Relaxed crystal structures

Co2MnSn (F-43m), relaxed in r2SCAN:
{"group": "F-43m", "cell": {"a": 6.071}, "sites": [["Sn", "4a", 0, 0, 0], ["Co", "4b", 0.5, 0.5, 0.5], ["Co", "4c", 0.25, 0.25, 0.25], ["Mn", "4d", 0.75, 0.75, 0.75]]}

Co2MnSn (Fm-3m), relaxed in PBEsol:
{"group": "Fm-3m", "cell": {"a": 5.9}, "sites": [["Co", "8c", 0.25, 0.25, 0.25], ["Mn", "4a", 0, 0, 0], ["Sn", "4b", 0.5, 0.5, 0.5]]}
